Relaxed structures from a DFT study of a vacancy of Mo beside a vacancy of Te in free-standing monolayer 2H-MoTe2

They can include metastable forms and reference structures, such as a clean host or a free molecule. Learned potentials proposed many of the starting structures, and made any amorphous part.

A slab (Mo35Te71, net moment 4 μB), relaxed in r2SCAN+rVV10:
106
Lattice="21.2375 0 0 -10.6187 18.3922 0 0 0 20" pbc="T T F"
Te 3.559 2.028 8.129
Te 17.679 2.027 8.131
Te -1.769 5.154 8.107
Te 1.766 5.154 8.107
Te -7.04 14.288 8.141
Te 7.038 14.288 8.143
Te 7.09 2.04 8.196
Te 10.618 2.05 8.208
Te 14.147 2.04 8.197
Te 8.845 5.113 8.202
Te 12.391 5.112 8.202
Te -3.546 8.208 8.184
Te 3.544 8.208 8.184
Te 7.077 8.179 8.194
Te 10.618 8.179 8.219
Te 14.158 8.178 8.194
Te -5.306 11.244 8.217
Te 5.304 11.245 8.218
Te 8.841 11.245 8.206
Te 12.394 11.245 8.205
Te -1.766 11.255 8.192
Te 1.764 11.255 8.192
Te -3.538 14.315 8.211
Te -0.001 14.313 8.21
Te 3.537 14.316 8.213
Te 10.618 14.313 8.237
Te -5.325 17.364 8.198
Te -1.771 17.379 8.203
Te 1.771 17.379 8.203
Te 5.325 17.364 8.2
Te 5.281 5.114 8.257
Te 15.955 5.114 8.257
Te -0.001 8.16 8.269
Te -8.956 17.385 8.353
Te 8.955 17.385 8.356
Mo 7.074 0 10
Mo 10.618 0.004 10
Mo 14.163 -0.001 10
Mo 3.58 0.054 9.998
Mo 17.655 0.053 10
Te 0 1.857 9.994
Mo 5.314 3.008 10
Mo 15.922 3.009 10
Mo 8.845 3.068 10
Mo 12.392 3.068 10
Mo 2.11 3.316 9.999
Mo 19.128 3.316 10
Mo -0.001 6.02 10
Mo 10.618 6.121 10
Mo -3.46 6.199 10
Mo 3.457 6.199 10
Mo 7.091 6.153 10
Mo 14.145 6.153 10
Mo -1.814 9.232 10
Mo 1.812 9.232 10
Mo 5.312 9.188 10.001
Mo 8.829 9.205 10
Mo 12.406 9.205 10
Mo 15.923 9.188 10
Mo 10.618 12.243 9.999
Mo -7.076 12.29 9.999
Mo -3.523 12.269 10
Mo -0.001 12.261 10
Mo 3.521 12.269 10.001
Mo 7.074 12.29 10
Mo -8.734 15.234 9.998
Mo 8.732 15.233 9.999
Mo -5.337 15.32 9.999
Mo -1.769 15.343 10
Mo 1.767 15.343 10.001
Mo 5.336 15.321 10
Te -8.958 17.386 11.64
Te 8.957 17.386 11.642
Te 5.281 5.114 11.743
Te 15.954 5.114 11.744
Te -0.001 8.16 11.731
Te 7.089 2.04 11.803
Te 10.618 2.05 11.793
Te 14.147 2.04 11.804
Te 8.845 5.112 11.798
Te 12.391 5.113 11.799
Te -3.546 8.208 11.817
Te 3.544 8.208 11.817
Te 7.078 8.178 11.807
Te 10.618 8.18 11.781
Te 14.158 8.179 11.806
Te -5.306 11.245 11.782
Te 5.304 11.245 11.783
Te 8.842 11.245 11.795
Te 12.394 11.246 11.794
Te -1.766 11.255 11.808
Te 1.764 11.255 11.809
Te -3.539 14.316 11.787
Te -0.001 14.313 11.791
Te 3.537 14.316 11.788
Te 10.618 14.314 11.761
Te -5.327 17.364 11.799
Te -1.772 17.379 11.797
Te 1.771 17.379 11.798
Te 5.325 17.364 11.801
Te 3.557 2.026 11.869
Te 17.679 2.027 11.869
Te -1.769 5.154 11.893
Te 1.766 5.153 11.893
Te -7.041 14.289 11.855
Te 7.04 14.289 11.858

A slab (Mo35Te71, net moment 2 μB), relaxed in r2SCAN+rVV10:
106
Lattice="21.2375 0 0 -10.6187 18.3922 0 0 0 20" pbc="T T F"
Te 3.536 2.075 8.142
Te -1.781 5.198 8.109
Te 1.789 5.192 8.121
Te 7.032 14.255 8.149
Te 7.069 2.057 8.234
Te 14.179 2.056 8.235
Te 17.721 2.062 8.155
Te -3.544 8.211 8.226
Te 3.548 8.214 8.221
Te 7.079 8.172 8.245
Te 14.163 8.171 8.245
Te -1.768 11.271 8.229
Te 1.769 11.271 8.228
Te -7.037 14.265 8.156
Te -3.542 14.326 8.244
Te -0.001 14.329 8.241
Te 3.541 14.322 8.244
Te -5.362 17.377 8.221
Te -1.778 17.394 8.234
Te 1.779 17.393 8.235
Te 5.347 17.364 8.206
Te 10.622 2.059 8.253
Te 5.295 5.125 8.261
Te 8.848 5.113 8.253
Te 12.398 5.112 8.254
Te 15.951 5.123 8.254
Te 0.004 8.211 8.253
Te 10.621 8.17 8.272
Te -5.305 11.242 8.26
Te 5.306 11.237 8.258
Te 8.84 11.222 8.25
Te 12.402 11.222 8.25
Te 10.623 14.261 8.262
Te -8.983 17.305 8.275
Te 8.967 17.287 8.273
Te 0.012 1.933 8.6
Mo 1.837 3.229 9.909
Mo -1.802 3.251 9.903
Mo 7.05 0.01 10.019
Mo 10.62 0.011 10.035
Mo 14.197 0.005 10.018
Mo 17.752 0.031 9.955
Mo 3.468 0.078 9.958
Mo 5.265 3.044 10.015
Mo 8.834 3.071 10.043
Mo 12.411 3.067 10.042
Mo 15.982 3.05 10.013
Mo 0.002 6.084 9.982
Mo 7.081 6.141 10.045
Mo 14.17 6.138 10.045
Mo -3.479 6.168 10.019
Mo 3.482 6.18 10.019
Mo -1.79 9.234 10.026
Mo 1.798 9.236 10.026
Mo 5.31 9.184 10.044
Mo 15.929 9.187 10.044
Mo 10.621 12.21 10.041
Mo -7.079 12.288 10.041
Mo -3.527 12.28 10.037
Mo 0 12.278 10.033
Mo 3.529 12.277 10.036
Mo 7.077 12.284 10.04
Mo -8.724 15.227 10.005
Mo 8.719 15.203 10.002
Mo -5.359 15.322 10.018
Mo 5.358 15.323 10.016
Mo -1.773 15.357 10.031
Mo 1.773 15.355 10.03
Mo 10.622 6.116 10.054
Mo 8.83 9.192 10.053
Mo 12.412 9.191 10.053
Te -9.069 17.436 11.596
Te 9.049 17.409 11.598
Te 7.038 2.045 11.819
Te 14.211 2.044 11.817
Te 3.413 2.07 11.793
Te 10.622 2.051 11.83
Te 17.846 2.055 11.768
Te -1.722 5.115 11.831
Te 1.732 5.112 11.822
Te 5.266 5.107 11.793
Te 8.839 5.104 11.845
Te 12.407 5.103 11.843
Te 15.979 5.104 11.798
Te -3.524 8.187 11.834
Te 0.004 8.165 11.771
Te 3.528 8.19 11.838
Te 10.621 8.17 11.838
Te -5.302 11.248 11.824
Te 5.303 11.245 11.824
Te 8.839 11.237 11.842
Te 12.401 11.236 11.844
Te -1.764 11.262 11.836
Te 1.766 11.263 11.836
Te -3.553 14.339 11.814
Te 0 14.331 11.822
Te 3.553 14.336 11.812
Te 10.621 14.306 11.767
Te -5.41 17.406 11.774
Te -1.793 17.397 11.823
Te 1.795 17.396 11.821
Te 5.4 17.393 11.785
Te 7.069 8.168 11.853
Te 14.174 8.167 11.853
Te -7.052 14.302 11.889
Te 7.047 14.294 11.891

A slab (Mo35Te71), relaxed in r2SCAN+rVV10:
106
Lattice="21.2375 0 0 -10.6187 18.3922 0 0 0 20" pbc="T T F"
Te 3.558 2.082 8.136
Te 17.679 2.082 8.136
Te -6.994 14.248 8.113
Te 6.995 14.248 8.113
Te 7.076 2.061 8.236
Te 14.161 2.061 8.235
Te -1.787 5.133 8.155
Te 1.788 5.133 8.155
Te 8.849 5.122 8.248
Te 12.389 5.122 8.248
Te -3.541 8.193 8.224
Te 3.543 8.193 8.224
Te 7.081 8.179 8.24
Te 14.158 8.179 8.24
Te -1.763 11.246 8.224
Te 1.764 11.246 8.223
Te 8.842 11.245 8.231
Te 12.397 11.245 8.231
Te -3.519 14.309 8.229
Te 0 14.311 8.242
Te 3.519 14.309 8.229
Te -5.321 17.368 8.22
Te -1.765 17.386 8.221
Te 1.765 17.386 8.221
Te 5.321 17.369 8.219
Te 10.619 2.061 8.258
Te 5.302 5.127 8.272
Te 15.936 5.127 8.272
Te 0.001 8.169 8.266
Te 10.619 8.184 8.273
Te -5.302 11.234 8.264
Te 5.303 11.234 8.264
Te 10.62 14.344 8.255
Te -8.871 17.302 8.263
Te 8.87 17.302 8.262
Te 0 1.803 8.724
Mo 1.862 3.152 9.937
Mo 19.376 3.151 9.937
Mo 7.084 0.005 10.014
Mo 14.154 0.005 10.013
Mo 3.533 0.112 9.961
Mo 17.704 0.112 9.961
Mo 5.273 3.044 10.023
Mo 15.964 3.044 10.023
Mo 8.834 3.083 10.042
Mo 12.404 3.083 10.042
Mo 0.001 6.045 9.998
Mo -3.486 6.168 10.03
Mo 3.487 6.169 10.03
Mo 7.094 6.154 10.047
Mo 14.145 6.153 10.047
Mo -1.796 9.216 10.029
Mo 1.797 9.217 10.029
Mo 5.309 9.174 10.042
Mo 8.826 9.222 10.045
Mo 12.413 9.222 10.045
Mo 15.93 9.174 10.042
Mo -7.093 12.311 10.025
Mo -3.511 12.274 10.03
Mo 0 12.253 10.03
Mo 3.512 12.274 10.03
Mo 7.094 12.311 10.025
Mo 10.62 12.252 10.01
Mo -8.641 15.253 9.963
Mo -5.34 15.289 10.004
Mo 5.34 15.29 10.003
Mo 8.642 15.253 9.963
Mo -1.771 15.353 10.025
Mo 1.771 15.353 10.025
Mo 0 18.39 10.031
Mo 10.619 6.124 10.052
Te -9.016 17.443 11.552
Te 9.015 17.443 11.553
Te 10.619 14.402 11.689
Te 7.053 2.042 11.819
Te 10.619 2.05 11.822
Te 14.184 2.042 11.819
Te 3.457 2.06 11.829
Te 17.78 2.059 11.829
Te -1.74 5.073 11.825
Te 1.741 5.073 11.825
Te 5.281 5.112 11.797
Te 8.843 5.114 11.849
Te 12.395 5.113 11.849
Te 15.957 5.112 11.797
Te 0.001 8.138 11.772
Te -3.528 8.181 11.844
Te 3.529 8.182 11.844
Te 10.619 8.192 11.824
Te -1.763 11.246 11.837
Te 1.764 11.246 11.837
Te -5.308 11.252 11.803
Te 5.309 11.252 11.803
Te 8.853 11.275 11.828
Te 12.385 11.275 11.828
Te -3.539 14.325 11.812
Te 0 14.316 11.811
Te 3.539 14.326 11.811
Te -5.368 17.387 11.762
Te -1.781 17.386 11.827
Te 1.781 17.386 11.827
Te 5.368 17.387 11.761
Te 7.077 8.184 11.852
Te 14.162 8.184 11.852
Te -7.038 14.311 11.887
Te 7.039 14.311 11.886

A slab (Mo35Te71, net moment 6 μB), relaxed in r2SCAN+rVV10:
106
Lattice="21.2375 0 0 -10.6187 18.3922 0 0 0 20" pbc="T T F"
Te 3.589 2.023 8.141
Te 17.65 2.023 8.142
Te -1.769 5.124 8.115
Te 1.768 5.124 8.114
Te 7.105 2.037 8.201
Te 10.62 2.045 8.195
Te 14.134 2.037 8.201
Te 5.293 5.115 8.24
Te 8.85 5.115 8.2
Te 12.389 5.115 8.2
Te 15.945 5.116 8.241
Te -3.545 8.188 8.187
Te 3.546 8.187 8.186
Te 7.082 8.18 8.194
Te 10.619 8.184 8.206
Te 14.156 8.181 8.195
Te -5.298 11.232 8.2
Te -1.762 11.233 8.189
Te 1.764 11.232 8.189
Te 5.3 11.231 8.201
Te 8.844 11.252 8.21
Te 12.395 11.253 8.211
Te -7.035 14.287 8.162
Te -3.527 14.295 8.212
Te 0.001 14.29 8.196
Te 3.528 14.295 8.212
Te 7.036 14.287 8.163
Te 10.618 14.327 8.2
Te -5.243 17.344 8.158
Te 5.245 17.344 8.159
Te -1.749 17.361 8.191
Te 1.752 17.361 8.191
Te 0.001 8.139 8.257
Te -8.805 17.399 8.384
Te 8.808 17.402 8.388
Mo 3.735 0.03 9.996
Mo 10.62 0 9.994
Mo 17.504 0.032 9.998
Te 0.001 1.734 10.016
Mo 5.329 3.029 9.997
Mo 15.909 3.03 9.998
Mo 8.862 3.067 9.995
Mo 12.377 3.067 9.995
Mo 2.086 3.275 10.001
Mo 19.153 3.275 10.003
Mo 0 6.012 9.998
Mo 7.089 6.149 9.997
Mo 10.619 6.134 9.996
Mo -3.475 6.172 9.999
Mo 3.475 6.171 9.998
Mo 14.149 6.15 9.997
Mo -1.803 9.208 9.997
Mo 1.804 9.207 9.997
Mo 5.311 9.189 9.997
Mo 8.842 9.203 9.996
Mo 12.396 9.203 9.996
Mo 15.927 9.19 9.997
Mo -3.524 12.243 9.995
Mo 0.001 12.247 9.995
Mo 3.525 12.243 9.995
Mo -7.05 12.272 9.996
Mo 7.052 12.271 9.996
Mo 10.619 12.284 9.996
Mo -8.769 15.224 9.994
Mo 8.77 15.225 9.995
Mo -5.311 15.335 9.995
Mo -1.751 15.326 9.994
Mo 1.753 15.325 9.994
Mo 5.312 15.334 9.995
Mo -3.509 18.368 9.994
Mo 3.511 18.368 9.995
Te -8.799 17.397 11.612
Te 8.798 17.398 11.616
Te 0.001 8.14 11.738
Te 7.107 2.035 11.789
Te 10.619 2.044 11.793
Te 14.132 2.036 11.79
Te 5.295 5.115 11.754
Te 8.851 5.114 11.791
Te 12.388 5.114 11.791
Te 15.943 5.116 11.755
Te -3.545 8.19 11.808
Te 3.546 8.189 11.808
Te 7.083 8.18 11.799
Te 10.619 8.183 11.786
Te 14.156 8.181 11.799
Te -5.298 11.233 11.792
Te -1.762 11.234 11.802
Te 1.764 11.234 11.802
Te 5.299 11.232 11.791
Te 8.844 11.252 11.782
Te 12.394 11.253 11.781
Te -7.035 14.288 11.829
Te -3.526 14.296 11.777
Te 0.001 14.291 11.792
Te 3.527 14.295 11.778
Te 7.036 14.288 11.829
Te 10.619 14.327 11.79
Te -5.239 17.344 11.831
Te 5.241 17.343 11.832
Te -1.749 17.361 11.796
Te 1.751 17.361 11.796
Te 3.593 2.021 11.856
Te 17.644 2.023 11.857
Te -1.768 5.128 11.886
Te 1.769 5.127 11.885

A slab (Mo35Te71), relaxed in r2SCAN+rVV10:
106
Lattice="21.2375 0 0 -10.6187 18.3922 0 0 0 20" pbc="T T F"
Te 3.627 2.103 8.135
Te -7.072 14.339 8.136
Te 10.587 14.343 8.069
Te -8.792 17.497 8.068
Te 14.131 2.042 8.246
Te 7.104 2.076 8.239
Te 10.617 2.057 8.246
Te 17.63 2.052 8.207
Te 1.802 5.037 8.233
Te 8.856 5.14 8.25
Te 12.385 5.128 8.245
Te 15.927 5.116 8.236
Te -3.522 8.124 8.238
Te 10.615 8.203 8.236
Te 14.154 8.193 8.228
Te -5.304 11.236 8.208
Te -1.763 11.209 8.231
Te 1.766 11.211 8.249
Te 5.289 11.226 8.235
Te 8.838 11.273 8.22
Te 12.376 11.276 8.203
Te -3.533 14.311 8.214
Te 0.004 14.293 8.234
Te 3.535 14.309 8.247
Te 7.035 14.278 8.15
Te -5.282 17.413 8.153
Te -1.75 17.378 8.226
Te 1.776 17.372 8.244
Te 5.326 17.41 8.222
Te 8.772 17.417 8.182
Te 0.076 1.68 8.329
Te -1.724 4.93 8.256
Te 5.328 5.14 8.253
Te 0.008 8.093 8.263
Te 3.54 8.153 8.257
Te 7.081 8.199 8.254
Mo -8.899 15.432 9.836
Mo 8.819 15.37 9.814
Mo 3.595 0.123 9.937
Mo 1.849 2.948 9.933
Mo 7.086 0.005 10.005
Mo 10.624 0.007 10.037
Mo 17.69 0.104 10.02
Mo 19.397 2.823 10.044
Mo 5.315 3.089 10.032
Mo 8.859 3.094 10.041
Mo 12.377 3.084 10.042
Mo 15.895 3.074 10.03
Mo 0.023 6.006 10.039
Mo -3.5 6.062 10.025
Mo 10.624 6.165 10.041
Mo 14.157 6.155 10.03
Mo -5.302 9.193 10.015
Mo -1.767 9.158 10.028
Mo 1.77 9.161 10.045
Mo 8.857 9.239 10.032
Mo 12.383 9.241 10.015
Mo -0.006 12.248 10.03
Mo -7.084 12.309 9.974
Mo -3.545 12.257 10.004
Mo 3.538 12.253 10.036
Mo 7.058 12.283 10.012
Mo 10.608 12.365 9.969
Mo -1.767 15.333 10.016
Mo 1.762 15.33 10.034
Mo -5.341 15.377 9.957
Mo 5.344 15.361 10.002
Mo 3.55 18.384 10.041
Mo 3.541 6.107 10.054
Mo 7.093 6.157 10.052
Mo 5.304 9.201 10.05
Te -9.06 17.598 11.508
Te 20.102 0.585 11.618
Te -7.174 14.415 11.705
Te 7.149 14.393 11.742
Te 10.573 14.523 11.688
Te 3.538 2.047 11.828
Te 7.086 2.044 11.813
Te 14.128 2.041 11.832
Te 10.614 2.051 11.836
Te -1.733 4.919 11.802
Te 1.763 4.957 11.8
Te 5.325 5.12 11.842
Te 8.863 5.135 11.842
Te 12.393 5.136 11.831
Te 15.929 5.13 11.819
Te -3.532 8.131 11.808
Te -0.004 8.092 11.813
Te 3.535 8.155 11.845
Te 7.095 8.212 11.838
Te 10.629 8.224 11.826
Te 14.154 8.214 11.813
Te -1.786 11.221 11.81
Te 1.761 11.224 11.826
Te -5.333 11.267 11.787
Te 5.314 11.261 11.834
Te 8.869 11.319 11.793
Te 12.37 11.331 11.772
Te -3.585 14.327 11.771
Te -0.012 14.298 11.821
Te 3.567 14.32 11.805
Te -5.349 17.403 11.772
Te -1.781 17.371 11.815
Te 1.776 17.366 11.834
Te 5.382 17.378 11.823
Te 17.565 2.083 11.932

A slab (Mo35Te71, charge +1, net moment 3 μB), relaxed in r2SCAN+rVV10:
106
Lattice="21.2375 0 0 -10.6187 18.3922 0 0 0 20" pbc="T T F"
Te 3.602 2.042 8.036
Te 10.652 14.257 8.037
Te 1.779 5.225 8.054
Te 6.985 14.242 8.054
Te -7.018 14.26 8.075
Te -8.743 17.313 8.1
Te -5.237 17.345 8.076
Te 7.095 2.057 8.153
Te 10.611 2.058 8.178
Te 14.126 2.06 8.213
Te 17.599 2.104 8.161
Te -1.786 5.04 8.18
Te 5.295 5.135 8.177
Te 8.836 5.125 8.184
Te 12.366 5.125 8.189
Te 15.9 5.133 8.213
Te -3.544 8.156 8.187
Te -0.015 8.153 8.218
Te 3.539 8.205 8.182
Te 7.063 8.186 8.177
Te 10.6 8.182 8.184
Te 14.144 8.178 8.177
Te -5.292 11.214 8.162
Te -1.756 11.228 8.18
Te 1.767 11.244 8.184
Te 5.284 11.228 8.182
Te 8.821 11.243 8.177
Te 12.387 11.224 8.152
Te -3.508 14.289 8.163
Te 0.019 14.303 8.18
Te 3.553 14.332 8.218
Te -1.736 17.372 8.163
Te 1.786 17.387 8.187
Te 5.364 17.423 8.18
Te 0.048 2.004 8.463
Te 8.908 17.354 8.459
Mo 1.926 3.237 9.802
Mo 8.779 15.113 9.801
Mo 3.639 0.007 9.857
Mo 5.285 3.052 9.926
Mo -7.07 12.266 9.933
Mo 10.62 12.294 9.926
Mo -8.802 15.242 9.856
Mo -5.319 15.335 9.914
Mo -3.536 18.386 9.934
Mo 10.625 0.017 9.976
Mo 14.171 0.002 9.994
Mo 17.602 0.204 10.047
Mo 8.837 3.071 9.97
Mo 12.351 3.088 9.992
Mo 15.883 3.094 10.019
Mo 19.245 3.051 10.047
Mo -0.001 6.05 9.977
Mo -3.533 6.123 9.994
Mo 7.062 6.149 9.975
Mo 10.601 6.144 9.985
Mo 3.495 6.151 9.963
Mo 14.122 6.157 9.992
Mo -1.792 9.193 9.986
Mo 1.775 9.204 9.986
Mo 5.309 9.199 9.991
Mo 8.827 9.205 9.975
Mo 12.379 9.208 9.97
Mo 15.918 9.186 9.976
Mo -3.535 12.249 9.962
Mo 0.004 12.262 9.983
Mo 3.538 12.257 9.986
Mo 7.041 12.293 9.963
Mo -1.754 15.332 9.963
Mo 1.764 15.351 9.986
Mo 5.381 15.372 9.977
Te 20.085 0.669 11.034
Te -8.9 17.402 11.466
Te 3.461 2.018 11.692
Te 7.045 2.04 11.736
Te 5.277 5.094 11.734
Te 8.848 11.279 11.734
Te 12.377 11.276 11.735
Te -7.074 14.313 11.723
Te -3.552 14.315 11.732
Te 10.602 14.391 11.689
Te -5.311 17.366 11.723
Te 14.094 2.05 11.791
Te 10.586 2.052 11.783
Te -1.772 5.074 11.812
Te 1.754 5.063 11.778
Te 8.824 5.114 11.772
Te 12.357 5.13 11.792
Te 15.893 5.166 11.791
Te -0.008 8.142 11.753
Te -3.551 8.175 11.785
Te 3.532 8.172 11.781
Te 7.073 8.18 11.788
Te 10.604 8.197 11.772
Te 14.136 8.203 11.783
Te -5.319 11.247 11.752
Te -1.775 11.241 11.776
Te 1.766 11.244 11.788
Te 5.309 11.25 11.781
Te -0.002 14.312 11.776
Te 3.567 14.332 11.753
Te 7.114 14.345 11.777
Te -1.778 17.379 11.753
Te 1.767 17.383 11.785
Te 5.342 17.394 11.812
Te 17.526 2.146 11.964

A slab (Mo35Te71, charge +1, net moment 1 μB), relaxed in r2SCAN+rVV10:
106
Lattice="21.2375 0 0 -10.6187 18.3922 0 0 0 20" pbc="T T F"
Te -8.761 17.324 8.045
Te 3.543 2.079 8.135
Te 10.594 14.291 8.134
Te 7.074 2.06 8.229
Te 10.606 2.055 8.248
Te 17.618 2.094 8.227
Te -1.765 5.011 8.248
Te 1.773 5.069 8.221
Te 14.147 8.187 8.249
Te -5.297 11.226 8.231
Te -1.75 11.222 8.247
Te 12.377 11.243 8.229
Te -7.063 14.286 8.152
Te -3.52 14.299 8.224
Te 0.029 14.304 8.247
Te 7.119 14.33 8.22
Te -5.28 17.373 8.152
Te -1.747 17.375 8.23
Te 5.4 17.423 8.249
Te -0.059 1.855 8.284
Te 14.13 2.055 8.254
Te 5.298 5.124 8.251
Te 8.835 5.126 8.256
Te 12.37 5.125 8.256
Te 15.909 5.135 8.254
Te -3.53 8.149 8.254
Te 0.008 8.129 8.273
Te 3.543 8.165 8.269
Te 7.072 8.183 8.266
Te 10.602 8.186 8.257
Te 1.791 11.232 8.265
Te 5.323 11.248 8.269
Te 8.835 11.249 8.251
Te 3.587 14.329 8.273
Te 1.801 17.383 8.254
Te 8.987 17.523 8.284
Mo 3.528 0.042 9.899
Mo 1.734 2.981 9.916
Mo 12.35 15.325 9.898
Mo 8.908 15.407 9.916
Mo 7.067 -0.001 10.002
Mo 10.629 0.01 10.04
Mo 14.205 0.008 10.046
Mo 17.772 0.158 10.048
Mo 19.372 2.93 10.047
Mo 5.272 3.058 10.015
Mo 8.83 3.075 10.041
Mo 0.003 6.033 10.041
Mo -3.518 6.094 10.046
Mo -1.768 9.175 10.046
Mo 12.376 9.216 10.042
Mo 15.929 9.19 10.04
Mo -7.08 12.281 10.002
Mo -3.535 12.256 10.024
Mo 0.012 12.259 10.046
Mo 10.61 12.305 10.014
Mo -5.337 15.348 9.97
Mo -1.759 15.334 10.024
Mo 1.793 15.344 10.046
Mo 5.399 15.38 10.041
Mo 12.364 3.08 10.05
Mo 15.885 3.096 10.05
Mo 3.519 6.101 10.057
Mo 7.066 6.135 10.058
Mo 10.604 6.145 10.055
Mo 14.139 6.152 10.051
Mo 1.777 9.179 10.059
Mo 5.313 9.199 10.067
Mo 8.842 9.213 10.058
Mo 3.563 12.271 10.059
Mo 7.098 12.302 10.056
Te -9.101 17.522 11.505
Te 20.113 0.658 11.631
Te 3.449 2.005 11.76
Te 7.045 2.032 11.811
Te 10.594 2.047 11.841
Te 14.121 2.047 11.844
Te -1.748 4.987 11.835
Te 1.733 4.967 11.804
Te 5.292 5.083 11.839
Te 8.835 5.11 11.85
Te 12.373 5.123 11.849
Te 15.912 5.147 11.844
Te 0 8.114 11.826
Te -3.533 8.152 11.837
Te 10.615 8.194 11.849
Te 14.148 8.201 11.841
Te -1.769 11.235 11.831
Te 1.779 11.239 11.846
Te -5.318 11.258 11.815
Te 8.867 11.276 11.839
Te 12.386 11.283 11.811
Te -3.567 14.326 11.789
Te 0.008 14.315 11.83
Te 3.596 14.343 11.827
Te -7.131 14.366 11.756
Te 7.187 14.415 11.803
Te 10.611 14.41 11.759
Te -5.382 17.392 11.756
Te -1.786 17.377 11.815
Te 1.797 17.384 11.837
Te 5.43 17.419 11.835
Te 3.534 8.151 11.853
Te 7.078 8.18 11.859
Te 5.331 11.263 11.853
Te 17.563 2.127 11.955

A slab (Mo35Te71, charge +1, net moment 1 μB), relaxed in r2SCAN+rVV10:
106
Lattice="21.2375 0 0 -10.6187 18.3922 0 0 0 20" pbc="T T F"
Te 3.6 2.041 8.031
Te 10.654 14.261 8.034
Te 7.097 2.056 8.145
Te 1.773 5.218 8.054
Te 12.39 11.223 8.145
Te 6.988 14.249 8.055
Te -7.022 14.261 8.081
Te -8.743 17.314 8.095
Te -5.24 17.348 8.082
Te 10.611 2.057 8.174
Te 14.125 2.059 8.21
Te 17.592 2.107 8.151
Te -1.785 5.04 8.177
Te 5.293 5.134 8.174
Te 8.835 5.126 8.178
Te 12.366 5.125 8.182
Te 15.9 5.134 8.21
Te -0.015 8.15 8.219
Te -3.543 8.157 8.183
Te 3.537 8.204 8.18
Te 7.062 8.187 8.169
Te 10.6 8.183 8.179
Te 14.145 8.179 8.174
Te -5.291 11.215 8.161
Te -1.757 11.228 8.18
Te 1.766 11.244 8.181
Te 5.284 11.231 8.18
Te 8.822 11.246 8.174
Te -3.51 14.291 8.161
Te 0.017 14.303 8.18
Te 3.554 14.334 8.218
Te -1.738 17.371 8.161
Te 1.784 17.386 8.183
Te 5.362 17.421 8.177
Te 0.035 1.998 8.47
Te 8.9 17.365 8.452
Mo 1.932 3.228 9.8
Mo 8.789 15.117 9.799
Mo 3.628 0.013 9.858
Mo 7.084 -0.001 9.932
Mo 5.289 3.047 9.921
Mo -7.072 12.262 9.932
Mo 10.627 12.293 9.922
Mo -5.318 15.335 9.917
Mo 12.428 15.251 9.859
Mo 10.625 0.016 9.973
Mo 14.168 0 9.991
Mo 17.595 0.214 10.04
Mo 8.835 3.072 9.964
Mo 12.349 3.09 9.987
Mo 15.882 3.094 10.015
Mo 19.231 3.052 10.043
Mo -0.001 6.046 9.979
Mo -3.532 6.125 9.991
Mo 3.49 6.147 9.959
Mo 10.601 6.144 9.978
Mo 7.062 6.152 9.969
Mo 14.12 6.157 9.987
Mo -1.793 9.192 9.985
Mo 1.774 9.205 9.984
Mo 5.31 9.198 9.986
Mo 8.825 9.205 9.969
Mo 12.379 9.211 9.965
Mo 15.921 9.186 9.973
Mo -3.535 12.253 9.962
Mo 0.004 12.261 9.982
Mo 3.535 12.257 9.984
Mo 7.044 12.299 9.96
Mo -1.758 15.332 9.962
Mo 1.763 15.353 9.985
Mo 5.383 15.372 9.978
Te 20.072 0.676 11.041
Te -8.901 17.405 11.477
Te 3.468 2.024 11.695
Te 7.048 2.042 11.734
Te 5.278 5.093 11.727
Te 8.85 11.279 11.728
Te 12.377 11.273 11.735
Te -7.077 14.312 11.721
Te -3.553 14.315 11.735
Te 10.602 14.384 11.691
Te -5.313 17.371 11.72
Te 10.585 2.054 11.777
Te 14.092 2.05 11.786
Te -1.775 5.071 11.811
Te 1.752 5.056 11.777
Te 8.824 5.117 11.765
Te 12.355 5.131 11.788
Te 15.892 5.166 11.786
Te -0.008 8.14 11.75
Te -3.551 8.173 11.785
Te 3.532 8.17 11.776
Te 7.073 8.181 11.783
Te 10.603 8.197 11.765
Te 14.136 8.203 11.778
Te -5.319 11.246 11.75
Te -1.775 11.241 11.775
Te 1.766 11.244 11.788
Te 5.311 11.252 11.775
Te -0.003 14.312 11.774
Te 3.566 14.332 11.751
Te 7.119 14.351 11.776
Te -1.779 17.38 11.751
Te 1.766 17.384 11.784
Te 5.342 17.397 11.809
Te 17.519 2.147 11.969
